Relaxed structures from a DFT study of an N vacancy near the interface of SiO2 on the polar faces of GaN

They can include metastable forms and reference structures, such as a clean host or a free molecule. Learned potentials proposed many of the starting structures, and made any amorphous part.

A periodic cell (Ga79H6N74O73Si33, charge -3), relaxed in r2SCAN:
265
Lattice="11.4786 0 0 -0.4415 11.4701 0 0.483 -0.349 25.1699" pbc="T T T"
N 2.333 8.877 0.409
N 8.495 7.235 0.486
N 4.633 11.146 0.581
N 9.423 4.208 0.655
N 6.291 4.912 0.708
N 3.265 5.763 0.694
N 0.154 6.511 0.687
N 5.449 8.046 0.669
N 1.933 0.491 0.826
N 1.064 3.495 0.806
N 10.749 9.592 0.799
N 7.759 10.387 0.811
N 10.359 1.208 0.864
N 7.23 1.953 0.852
N 4.163 2.754 0.939
Ga 4.109 9.382 1.215
Ga 11.173 4.764 1.331
Ga 8.058 5.46 1.255
Ga 1.917 7.089 1.258
Ga 10.292 7.765 1.254
Ga 7.239 8.58 1.33
Ga 1.065 10.119 1.322
Ga 6.798 0.147 1.383
Ga 3.764 0.919 1.352
Ga 9.014 2.449 1.397
Ga 2.813 4.024 1.427
Ga 5.045 6.231 1.37
Ga 0.604 1.737 1.481
Ga 5.931 3.225 1.517
Ga 9.494 10.913 1.483
N 8.12 5.521 3.218
N 1.947 7.083 3.219
N 10.291 7.804 3.222
N 4.135 9.355 3.196
N 6.8 0.155 3.324
N 3.733 0.933 3.311
N 8.998 2.446 3.323
N 2.831 4.014 3.344
N 11.22 4.758 3.262
N 5.05 6.287 3.297
N 7.241 8.564 3.265
N 1.062 10.103 3.266
N 0.633 1.712 3.382
N 5.935 3.238 3.416
N 9.464 10.869 3.39
Ga 9.448 4.247 3.904
Ga 3.272 5.813 3.946
Ga 0.165 6.557 3.897
Ga 5.462 8.086 3.928
Ga 2.394 8.848 3.93
Ga 1.963 0.416 3.96
Ga 10.338 1.198 4.007
Ga 7.247 1.94 4.012
Ga 4.157 2.725 4.008
Ga 1.06 3.507 3.982
Ga 6.396 5.039 4.014
Ga 8.554 7.273 3.961
Ga 10.778 9.562 3.964
Ga 7.683 10.347 3.98
Ga 4.593 11.117 3.964
N 9.511 4.195 5.789
N 0.173 6.568 5.845
N 1.959 0.421 5.888
N 10.356 1.174 5.924
N 7.24 1.962 5.932
N 4.179 2.749 5.936
N 1.089 3.491 5.891
N 6.42 5.064 5.946
N 3.289 5.823 5.872
N 8.546 7.272 5.903
N 5.473 8.099 5.876
N 2.399 8.864 5.87
N 10.781 9.573 5.903
N 7.681 10.356 5.914
N 4.598 11.134 5.905
Ga 9.027 2.46 6.534
Ga 2.836 4.042 6.538
Ga 11.229 4.763 6.495
Ga 1.942 7.078 6.518
Ga 6.809 0.179 6.581
Ga 3.712 0.956 6.557
Ga 0.649 1.706 6.564
Ga 5.96 3.299 6.609
Ga 5.06 6.315 6.583
Ga 10.284 7.799 6.585
Ga 7.242 8.567 6.583
Ga 4.158 9.357 6.576
Ga 1.061 10.121 6.564
Ga 9.459 10.863 6.564
Ga 8.261 5.427 6.726
N 9.005 2.462 8.449
N 2.812 4.08 8.444
N 11.227 4.774 8.412
N 1.907 7.108 8.44
N 6.8 0.23 8.516
N 3.702 1.006 8.479
N 0.662 1.721 8.483
N 4.977 6.375 8.517
N 10.174 7.789 8.535
N 7.19 8.644 8.526
N 4.134 9.397 8.53
N 1.034 10.144 8.502
N 9.456 10.893 8.491
N 5.98 3.412 8.55
Ga 9.375 4.328 8.924
Ga 0.136 6.565 9.047
Ga 10.365 1.242 9.134
Ga 4.154 2.839 9.064
Ga 1.058 3.52 9.141
Ga 2.341 8.864 9.142
Ga 10.744 9.599 9.145
Ga 4.576 11.22 9.117
Ga 1.947 0.466 9.249
Ga 7.239 2.044 9.164
Ga 3.229 5.842 9.167
Ga 5.46 8.111 9.221
Ga 7.699 10.411 9.182
Ga 8.272 7.176 9.303
Ga 6.381 5.27 9.385
N 4.043 2.836 10.934
N 9.35 4.291 10.919
N 10.357 1.272 11.008
N 1.014 3.606 11.032
N 0.166 6.622 10.951
N 7.171 2.02 11.112
N 3.251 5.88 11.076
N 2.388 8.86 11.083
N 10.823 9.638 11.116
N 7.735 10.425 11.115
N 4.569 11.231 11.066
N 1.988 0.451 11.223
N 8.526 7.362 11.324
N 5.488 8.126 11.259
N 6.209 5.027 11.412
Ga 10.33 7.845 11.489
Ga 4.138 9.438 11.47
Ga 11.139 4.834 11.568
Ga 6.813 0.223 11.718
Ga 3.739 1.115 11.708
Ga 9.007 2.469 11.69
Ga 5.75 3.179 11.746
Ga 2.74 4.094 11.739
Ga 9.539 10.995 11.694
Ga 8.064 5.49 11.785
Ga 1.89 7.068 11.795
Ga 7.264 8.712 11.946
Ga 1.104 10.143 11.855
Ga 4.895 6.345 12.01
Ga 0.609 1.843 12.121
O 4.856 2.02 13.193
H 2.864 4.107 13.261
O 11 5.387 13.308
H 1.759 6.951 13.306
O 8.881 1.904 13.444
O 6.021 11.211 13.416
O 10.018 11.193 13.441
O 8.349 5.122 13.529
O 1.34 9.641 13.601
O 4.692 6.433 13.85
O 7.357 8.972 13.758
Si 9.611 0.766 14.338
Si 9.748 5.303 14.288
Si 6.875 10.346 14.47
Si 4.882 2.375 14.784
O 6.023 3.546 14.901
Si 2.217 9.456 14.913
O 3.329 10.651 14.933
O 8.511 -0.2 15.084
O 3.028 8.062 15.08
Si 3.814 6.65 15.178
O 9.665 6.67 15.221
O 3.432 2.886 15.288
O 9.913 4.092 15.334
O 2.707 5.448 15.391
O 10.515 1.494 15.499
O 5.297 1.138 15.742
O 5.821 10.098 15.704
O 0.885 3.401 15.817
Si 2.403 3.95 15.933
Si 10.814 2.983 16.047
O 7.362 5.706 16.019
Si 4.528 11.031 15.951
Si 6.756 4.191 16.188
O 1.341 9.595 16.26
Si 8.548 6.792 16.366
O 4.707 6.705 16.592
O 8.158 8.364 16.617
O 7.813 3.133 16.799
O 10.347 9.882 16.905
O 5.592 4.353 17.318
O 2.657 3.987 17.522
Si 8.871 9.54 17.481
Si 0.36 9.604 17.497
O 4.019 10.781 17.475
O 10.301 3.024 17.625
O 7.884 10.797 17.743
O 9.104 6.335 17.832
Si 5.232 5.836 17.87
Si 8.747 3.025 18.122
O 0.439 8.181 18.307
O 0.811 10.799 18.525
O 6.58 6.325 18.693
O 8.416 1.671 18.935
Si 2.693 4.787 18.897
Si 4.694 -0.196 18.988
Si 7.833 0.174 19.041
O 4.044 5.69 18.969
Si 8.122 5.859 19.033
O 9.242 9.073 19.005
O 8.335 4.249 19.128
O 1.409 5.767 19.063
O 6.242 0.192 19.174
O 3.844 1.166 19.234
Si 0.941 7.243 19.53
O 2.703 3.609 19.998
O 3.829 10.06 19.996
Si 1.056 -0.213 20.072
O 2.238 7.932 20.209
Si 3.015 2.061 20.307
Si 9.312 10.008 20.333
O 1.573 1.289 20.401
O 8.59 6.532 20.429
O 7.972 10.906 20.378
O 10.525 11.081 20.408
O 11.214 7.033 20.614
Si 2.736 9.298 20.919
O 1.445 10.269 21.043
Si 9.756 7.284 21.262
O 9.486 8.872 21.451
O 3.951 2.172 21.622
O 5.357 0.034 22.316
O 3.216 8.896 22.421
Si 4.851 1.485 22.763
O 9.663 6.722 22.802
O 5.746 8.978 23.379
O 6.081 2.257 23.492
O 4.947 4.482 23.479
O 11.1 4.607 23.493
O 2.363 5.084 23.531
O 1.113 7.682 23.501
O 9.842 2.242 23.565
O 8.393 4.395 23.582
O 7.006 6.583 23.637
O 1.165 1.2 23.692
O 7.822 -0.236 23.756
O 4.318 6.927 23.777
Si 2.303 8.714 23.773
O 8.355 8.657 23.795
O 1.701 10.231 23.841
Ga 5.631 10.719 23.77
O 9.943 10.668 23.77
O 3.732 1.077 23.928
Ga 6.634 4.016 23.944
Ga 0.788 5.921 23.912
Si 8.558 7.074 23.93
Si 9.831 3.779 24.009
Ga 10.902 0.902 24.077
Si 3.814 5.404 24.077
Si 5.77 7.583 24.076
Si 2.357 0.304 24.247
Si 8.482 10.191 24.217
H 7.671 1.566 24.998
H 1.565 3.089 24.954
H 11.181 9.355 24.953
H 4.719 2.424 25.094

A periodic cell (Ga79H6N74O73Si33, charge -2, net moment 1 μB), relaxed in r2SCAN:
265
Lattice="11.4786 0 0 -0.4415 11.4701 0 0.483 -0.349 25.1699" pbc="T T T"
N 2.312 8.877 0.419
N 8.47 7.242 0.492
N 4.6 11.147 0.594
N 9.391 4.217 0.675
N 6.261 4.912 0.724
N 3.235 5.758 0.707
N 0.133 6.506 0.697
N 5.414 8.039 0.67
N 1.9 0.501 0.832
N 1.02 3.502 0.841
N 10.723 9.609 0.792
N 7.728 10.401 0.815
N 10.322 1.228 0.89
N 7.203 1.965 0.886
N 4.124 2.757 0.963
Ga 10.278 7.776 1.229
Ga 4.08 9.377 1.22
Ga 8.025 5.467 1.261
Ga 1.894 7.087 1.268
Ga 7.199 8.594 1.304
Ga 1.042 10.125 1.312
Ga 6.765 0.154 1.387
Ga 3.728 0.919 1.362
Ga 8.984 2.471 1.44
Ga 2.771 4.026 1.45
Ga 11.129 4.77 1.365
Ga 5.012 6.227 1.377
Ga 0.572 1.739 1.504
Ga 5.891 3.229 1.538
Ga 9.463 10.926 1.482
N 8.074 5.537 3.228
N 1.918 7.065 3.238
N 10.29 7.815 3.193
N 7.184 8.585 3.232
N 4.098 9.343 3.204
N 6.755 0.158 3.329
N 3.689 0.923 3.325
N 11.149 4.75 3.311
N 5.008 6.272 3.309
N 1.039 10.104 3.26
N 0.59 1.71 3.414
N 8.956 2.478 3.38
N 5.88 3.237 3.443
N 2.77 4.005 3.372
N 9.426 10.882 3.394
Ga 0.134 6.547 3.906
Ga 8.53 7.324 3.87
Ga 5.425 8.069 3.92
Ga 2.357 8.838 3.931
Ga 10.756 9.577 3.934
Ga 1.921 0.408 3.973
Ga 10.29 1.207 4.03
Ga 7.195 1.934 4.021
Ga 4.095 2.712 4.02
Ga 0.999 3.508 4.019
Ga 9.372 4.286 3.986
Ga 6.357 5.038 4.028
Ga 3.24 5.793 3.97
Ga 7.641 10.35 3.963
Ga 4.551 11.103 3.964
N 8.555 7.412 5.766
N 1.903 0.406 5.913
N 7.172 1.934 5.941
N 0.99 3.489 5.944
N 9.353 4.291 5.92
N 3.268 5.768 5.906
N 0.147 6.529 5.863
N 5.437 8.05 5.873
N 2.359 8.833 5.876
N 10.775 9.606 5.869
N 7.638 10.367 5.899
N 4.547 11.096 5.91
N 10.283 1.198 5.962
N 4.087 2.713 5.954
N 6.39 5.037 5.971
Ga 1.93 7.038 6.518
Ga 10.304 7.832 6.5
Ga 7.198 8.579 6.533
Ga 9.42 10.844 6.539
Ga 6.753 0.146 6.577
Ga 3.664 0.903 6.571
Ga 0.592 1.689 6.58
Ga 8.929 2.493 6.556
Ga 5.876 3.248 6.587
Ga 2.753 4.005 6.581
Ga 11.115 4.747 6.576
Ga 5.04 6.265 6.624
Ga 4.126 9.304 6.574
Ga 1.037 10.095 6.579
Ga 8.154 5.705 6.699
N 1.959 6.999 8.434
N 10.321 7.812 8.441
N 6.749 0.088 8.515
N 3.631 0.855 8.507
N 0.587 1.656 8.529
N 8.882 2.412 8.47
N 5.788 3.146 8.508
N 2.68 3.986 8.513
N 11.003 4.696 8.513
N 7.191 8.542 8.483
N 4.135 9.255 8.513
N 1.032 10.07 8.537
N 9.437 10.801 8.477
N 5.094 6.178 8.577
Ga 8.509 7.146 8.918
Ga 10.245 1.165 9.025
Ga 0.16 6.486 8.986
Ga 7.124 1.892 9.143
Ga 4.011 2.685 9.083
Ga 7.676 10.299 9.147
Ga 1.895 0.367 9.223
Ga 0.904 3.464 9.195
Ga 9.069 4.219 9.23
Ga 3.271 5.73 9.196
Ga 5.469 7.98 9.242
Ga 2.363 8.763 9.17
Ga 10.758 9.533 9.19
Ga 4.531 11.051 9.153
Ga 6.424 4.82 9.366
N 10.213 1.143 10.906
N 0.219 6.473 10.852
N 3.961 2.701 10.969
N 8.488 7.169 11.025
N 7.106 1.903 11.091
N 3.219 5.723 11.114
N 2.371 8.758 11.077
N 7.731 10.315 11.087
N 4.523 11.09 11.088
N 0.892 3.397 11.214
N 9.354 4.144 11.171
N 5.481 7.989 11.203
N 10.772 9.449 11.218
N 1.898 0.355 11.277
N 6.159 4.876 11.406
Ga 11.093 4.81 11.612
Ga 10.306 7.553 11.559
Ga 6.763 0.088 11.667
Ga 3.735 0.96 11.697
Ga 0.425 1.541 11.679
Ga 8.892 2.355 11.703
Ga 9.518 10.854 11.672
Ga 5.691 3.05 11.78
Ga 2.711 3.962 11.797
Ga 7.983 5.4 11.783
Ga 1.888 6.983 11.766
Ga 7.258 8.537 11.799
Ga 4.117 9.285 11.876
Ga 1.097 9.96 11.893
Ga 4.9 6.251 11.985
O 10.635 6.038 13.06
O 10.906 0.248 13.204
O 4.861 1.994 13.239
H 2.702 3.906 13.328
H 1.689 6.885 13.28
O 6.699 -0.146 13.434
O 8.903 1.936 13.472
O 8.165 5.377 13.593
O 7.444 8.914 13.609
O 1.396 9.73 13.675
O 4.75 6.4 13.827
Si 9.611 5.582 14.236
Si 9.792 0.862 14.271
Si 7.073 10.306 14.361
Si 4.953 2.379 14.824
O 8.476 11.065 14.82
O 6.039 3.608 14.896
Si 2.337 9.486 14.94
O 10.119 4.226 14.954
O 3.068 8.049 15.049
O 3.493 10.639 14.988
Si 3.889 6.665 15.153
O 9.647 6.795 15.321
O 3.509 2.863 15.378
O 2.804 5.448 15.366
O 10.562 1.64 15.477
O 0.965 3.461 15.68
O 6.065 10.155 15.651
O 5.446 1.156 15.757
Si 10.871 3.172 15.912
Si 2.478 3.976 15.937
Si 4.733 11.032 15.952
O 7.357 5.819 16.069
Si 6.76 4.291 16.173
O 1.473 9.631 16.3
Si 8.514 6.92 16.447
O 4.767 6.759 16.57
O 7.887 3.269 16.715
O 8.157 8.496 16.657
O 10.44 9.904 16.87
O 5.615 4.411 17.325
O 10.34 3.331 17.464
O 2.589 4.054 17.533
Si 0.443 9.623 17.5
Si 8.958 9.65 17.478
O 4.269 10.766 17.488
O 8.011 10.948 17.692
Si 5.251 5.902 17.871
O 9.099 6.469 17.891
Si 8.816 3.184 18.044
O 0.484 8.192 18.295
O 0.862 10.816 18.538
O 6.577 6.396 18.722
O 8.572 1.801 18.832
Si 2.708 4.843 18.914
O 4.039 5.774 18.933
Si 4.843 -0.167 19.002
Si 7.96 0.317 19.003
O 9.32 9.197 19.004
O 8.357 4.343 19.098
Si 8.119 5.951 19.073
O 6.371 0.328 19.187
O 3.922 1.157 19.224
O 1.427 5.805 19.162
Si 0.97 7.305 19.563
O 2.83 3.65 19.982
O 3.984 10.072 20.002
Si 1.152 -0.149 20.074
O 2.264 8.032 20.206
O 1.624 1.379 20.331
Si 3.097 2.09 20.277
O 8.098 11.069 20.346
Si 9.389 10.103 20.352
O 8.589 6.602 20.47
O 10.644 11.113 20.48
O 11.222 7.138 20.634
Si 2.842 9.365 20.924
O 1.619 10.416 21.05
Si 9.763 7.362 21.289
O 9.464 8.947 21.463
O 3.996 2.184 21.615
O 5.335 0.033 22.339
O 3.243 8.917 22.438
Si 4.847 1.49 22.784
O 9.671 6.772 22.818
O 5.73 8.976 23.394
O 6.074 2.251 23.528
O 4.928 4.474 23.495
O 11.072 4.618 23.509
O 2.342 5.062 23.542
O 1.126 7.674 23.496
O 9.803 2.255 23.583
O 8.373 4.423 23.601
O 6.987 6.589 23.637
O 1.131 1.204 23.704
O 7.792 -0.225 23.764
O 4.291 6.917 23.779
Si 2.304 8.719 23.77
O 8.329 8.667 23.808
O 1.69 10.233 23.848
Ga 5.606 10.715 23.788
O 9.918 10.686 23.788
O 3.7 1.098 23.928
Ga 0.777 5.918 23.92
Si 8.539 7.082 23.934
Si 9.805 3.792 24.026
Ga 6.617 4.015 23.96
Ga 10.868 0.922 24.097
Si 3.79 5.393 24.086
Si 5.743 7.576 24.077
Si 2.33 0.313 24.247
Si 8.454 10.203 24.221
H 11.152 9.387 24.947
H 7.653 1.588 25.03
H 1.518 3.102 24.988
H 4.676 2.432 25.118

A periodic cell (Ga79H6N74O73Si33, charge -1), relaxed in r2SCAN:
265
Lattice="11.4786 0 0 -0.4415 11.4701 0 0.483 -0.349 25.1699" pbc="T T T"
N 2.311 8.854 0.432
N 8.472 7.21 0.493
N 4.604 11.119 0.598
N 9.396 4.186 0.677
N 6.262 4.89 0.731
N 3.238 5.741 0.715
N 0.13 6.492 0.7
N 5.422 8.016 0.686
N 1.905 0.467 0.844
N 1.034 3.472 0.825
N 10.723 9.567 0.817
N 7.732 10.356 0.828
N 10.33 1.185 0.884
N 7.198 1.93 0.875
N 4.13 2.731 0.96
Ga 4.083 9.354 1.222
Ga 11.145 4.744 1.333
Ga 8.029 5.44 1.257
Ga 1.891 7.067 1.267
Ga 10.263 7.74 1.255
Ga 7.212 8.55 1.33
Ga 1.038 10.096 1.324
Ga 6.769 0.118 1.382
Ga 3.735 0.894 1.356
Ga 8.983 2.426 1.402
Ga 2.781 4.002 1.438
Ga 5.014 6.206 1.382
Ga 0.576 1.712 1.487
Ga 5.897 3.202 1.529
Ga 9.465 10.889 1.487
N 8.081 5.498 3.232
N 1.91 7.056 3.242
N 10.254 7.778 3.238
N 4.098 9.328 3.216
N 6.759 0.128 3.335
N 3.694 0.909 3.33
N 8.956 2.422 3.34
N 11.184 4.734 3.276
N 5.008 6.261 3.32
N 7.202 8.536 3.278
N 1.026 10.077 3.282
N 0.596 1.686 3.401
N 5.889 3.217 3.437
N 2.791 3.989 3.364
N 9.426 10.841 3.405
Ga 9.411 4.226 3.894
Ga 0.127 6.531 3.901
Ga 5.421 8.06 3.931
Ga 2.355 8.822 3.935
Ga 1.926 0.389 3.96
Ga 10.298 1.172 4
Ga 7.199 1.912 4.003
Ga 4.112 2.7 4.015
Ga 1.02 3.484 3.983
Ga 6.357 5.017 4.016
Ga 3.231 5.785 3.955
Ga 8.515 7.25 3.959
Ga 10.743 9.535 3.959
Ga 7.64 10.319 3.971
Ga 4.552 11.091 3.965
N 9.467 4.179 5.79
N 1.914 0.393 5.907
N 10.304 1.148 5.935
N 7.176 1.934 5.934
N 1.04 3.464 5.906
N 3.239 5.789 5.896
N 0.125 6.54 5.867
N 8.499 7.249 5.918
N 5.42 8.071 5.894
N 2.35 8.836 5.892
N 10.74 9.543 5.914
N 7.627 10.328 5.919
N 4.548 11.108 5.923
N 4.12 2.725 5.963
N 6.375 5.044 5.965
Ga 0.603 1.68 6.539
Ga 8.961 2.444 6.489
Ga 11.184 4.734 6.496
Ga 1.895 7.049 6.523
Ga 9.405 10.824 6.531
Ga 6.757 0.152 6.574
Ga 3.667 0.927 6.559
Ga 5.902 3.276 6.599
Ga 2.777 4.016 6.556
Ga 5.005 6.288 6.59
Ga 10.238 7.773 6.583
Ga 7.188 8.541 6.577
Ga 4.108 9.331 6.578
Ga 1.014 10.093 6.561
Ga 8.214 5.41 6.697
N 8.916 2.463 8.409
N 11.179 4.739 8.436
N 6.741 0.204 8.529
N 3.647 0.973 8.508
N 0.598 1.682 8.485
N 2.725 4.046 8.487
N 4.897 6.345 8.539
N 1.85 7.079 8.457
N 7.126 8.62 8.533
N 0.981 10.121 8.527
N 9.394 10.849 8.474
N 5.901 3.392 8.551
N 10.121 7.768 8.553
N 4.074 9.373 8.551
Ga 9.293 4.339 8.87
Ga 10.255 1.216 8.985
Ga 0.081 6.539 9.038
Ga 7.162 2.031 9.132
Ga 4.091 2.817 9.075
Ga 0.979 3.473 9.144
Ga 2.287 8.828 9.145
Ga 10.687 9.573 9.139
Ga 4.527 11.183 9.128
Ga 1.901 0.431 9.202
Ga 3.157 5.812 9.192
Ga 5.396 8.082 9.215
Ga 7.64 10.381 9.164
Ga 8.2 7.145 9.289
Ga 6.31 5.247 9.379
N 10.198 1.257 10.861
N 9.272 4.299 10.874
N 0.108 6.574 10.95
N 3.967 2.815 10.954
N 7.096 2.013 11.088
N 0.882 3.451 11.119
N 3.15 5.819 11.124
N 2.316 8.837 11.092
N 7.697 10.418 11.12
N 4.503 11.195 11.113
N 10.768 9.621 11.162
N 1.911 0.452 11.263
N 8.46 7.347 11.308
N 5.424 8.097 11.257
N 6.149 5.005 11.402
Ga 10.263 7.805 11.457
Ga 4.069 9.388 11.484
Ga 0.414 1.626 11.643
Ga 8.897 2.52 11.608
Ga 11.037 4.806 11.56
Ga 9.49 10.992 11.641
Ga 6.765 0.221 11.701
Ga 3.72 1.102 11.729
Ga 5.687 3.173 11.762
Ga 2.659 4.035 11.783
Ga 7.995 5.486 11.787
Ga 1.811 7.041 11.829
Ga 7.2 8.687 11.93
Ga 1.063 10.099 11.9
Ga 4.838 6.311 12.012
O 10.944 0.331 13.146
O 4.825 2.051 13.213
H 2.635 3.95 13.306
O 11 5.296 13.306
H 1.635 7.027 13.34
O 9.033 2.102 13.391
O 6.619 -0.048 13.457
O 8.347 5.132 13.513
O 1.436 9.796 13.649
O 7.311 9.018 13.716
O 4.733 6.388 13.839
Si 9.84 0.976 14.217
Si 9.739 5.329 14.285
Si 7.033 10.454 14.41
O 8.468 11.203 14.723
Si 4.905 2.441 14.809
O 6.059 3.601 14.88
Si 2.351 9.52 14.93
O 3.53 10.652 14.921
O 3.116 8.098 14.964
O 9.679 6.736 15.149
Si 3.874 6.686 15.169
O 3.45 2.956 15.291
O 9.909 4.181 15.395
O 2.742 5.518 15.389
O 10.63 1.629 15.467
O 6.082 10.323 15.735
O 5.332 1.23 15.78
O 0.915 3.526 15.814
Si 2.445 4.034 15.96
O 7.41 5.768 15.99
Si 4.681 11.104 15.976
Si 10.858 3.109 16.097
Si 6.797 4.255 16.173
Si 8.599 6.855 16.343
O 1.511 9.628 16.294
O 4.76 6.785 16.569
O 8.254 8.438 16.596
O 7.843 3.187 16.792
O 10.491 9.874 16.868
O 5.623 4.431 17.287
O 2.701 4.053 17.536
Si 0.488 9.607 17.51
Si 9.013 9.584 17.472
O 4.138 10.786 17.468
O 10.334 3.083 17.651
O 8.08 10.895 17.693
O 9.159 6.38 17.799
Si 5.283 5.914 17.855
Si 8.767 3.089 18.13
O 0.543 8.176 18.3
O 0.906 10.803 18.54
O 6.637 6.409 18.651
O 8.45 1.734 18.936
Si 2.772 4.835 18.926
Si 4.8 -0.211 19
Si 7.946 0.209 19.011
O 4.1 5.774 18.952
Si 8.17 5.93 19.01
O 9.365 9.121 18.995
O 6.358 0.156 19.134
O 8.355 4.319 19.116
O 1.474 5.781 19.133
O 3.96 1.155 19.265
Si 1.001 7.266 19.566
O 2.857 3.637 19.992
O 3.935 10.037 19.997
Si 1.153 -0.168 20.076
O 1.641 1.353 20.344
Si 3.109 2.078 20.302
O 2.276 7.978 20.253
Si 9.412 10.043 20.339
O 8.08 10.948 20.348
O 8.629 6.6 20.403
O 10.631 11.102 20.435
O 11.251 7.069 20.625
Si 2.819 9.334 20.947
O 1.579 10.368 21.067
Si 9.791 7.317 21.27
O 9.534 8.906 21.463
O 3.979 2.175 21.658
O 5.359 0.02 22.328
O 3.246 8.919 22.464
Si 4.853 1.463 22.796
O 9.66 6.72 22.797
O 5.745 8.95 23.401
O 4.929 4.456 23.503
O 11.079 4.588 23.519
O 1.126 7.651 23.498
O 6.072 2.229 23.55
O 9.809 2.223 23.592
O 8.376 4.395 23.609
O 2.343 5.044 23.554
O 6.989 6.557 23.648
O 1.144 1.182 23.714
O 7.801 -0.256 23.785
O 4.294 6.902 23.794
O 8.344 8.632 23.801
Si 2.297 8.697 23.784
O 9.926 10.647 23.8
Ga 5.613 10.689 23.779
O 3.719 1.034 23.944
Ga 0.775 5.899 23.917
Si 8.545 7.047 23.925
O 1.659 10.2 23.87
Si 9.809 3.762 24.026
Ga 6.618 3.997 23.959
Ga 10.878 0.884 24.086
Si 3.792 5.377 24.091
Si 5.751 7.552 24.087
Si 8.462 10.164 24.228
Si 2.333 0.277 24.256
H 7.63 1.548 25.02
H 1.538 3.066 24.972
H 11.154 9.335 24.97
H 4.691 2.405 25.116
